Relaxed crystal structures

Zr5NbC5 (C2/m), relaxed in r2SCAN:
{"group": "C2/m", "cell": {"a": 10.405, "b": 4.664, "c": 6.608, "beta": 108.45}, "sites": [["Zr", "2a", 0, 0, 0], ["Zr", "4i", 0.3252, 0, 0.1718], ["Zr", "4i", 0.3301, 0, 0.6549], ["Nb", "2c", 0, 0, 0.5], ["C", "2d", 0, 0.5, 0.5], ["C", "4i", 0.1635, 0, 0.8295], ["C", "4i", 0.1659, 0, 0.336]]}

ZrP (Fm-3m), no spin, relaxed in r2SCAN:
{"group": "Fm-3m", "cell": {"a": 5.292}, "sites": [["Zr", "4a", 0, 0, 0], ["P", "4b", 0.5, 0.5, 0.5]]}

Zr5NbC5 (C2/m), relaxed in PBEsol:
{"group": "C2/m", "cell": {"a": 10.315, "b": 4.623, "c": 6.55, "beta": 108.45}, "sites": [["Zr", "2a", 0, 0, 0], ["Zr", "4i", 0.3257, 0, 0.1716], ["Zr", "4i", 0.3304, 0, 0.6558], ["Nb", "2c", 0, 0, 0.5], ["C", "2d", 0, 0.5, 0.5], ["C", "4i", 0.1638, 0, 0.8294], ["C", "4i", 0.1658, 0, 0.336]]}
